Relaxed crystal structures

Cu2Be3O4 (R-3m), relaxed in r2SCAN+U:
{"group": "R-3m", "cell": {"a": 5.623, "c": 17.39}, "sites": [["Cu", "3a", 0, 0, 0], ["Cu", "9e", 0.5, 0, 0], ["Be", "18h", 0.1636, 0.8364, 0.1271], ["O", "6c", 0, 0, 0.1049], ["O", "18h", 0.4903, 0.5097, 0.1089]]}

Cu2Be4O5 (C2), relaxed in r2SCAN+U:
{"group": "C2", "cell": {"a": 15.301, "b": 2.698, "c": 4.46, "beta": 102.69}, "sites": [["Cu", "4c", 0.2311, 0.2455, 0.7377], ["Be", "4c", 0.0798, 0.7863, 0.819], ["Be", "4c", 0.0942, 0.2056, 0.2621], ["O", "2a", 0, 0.0476, 0], ["O", "4c", 0.1431, 0.7079, 0.1643], ["O", "4c", 0.099, 0.2687, 0.6265]]}
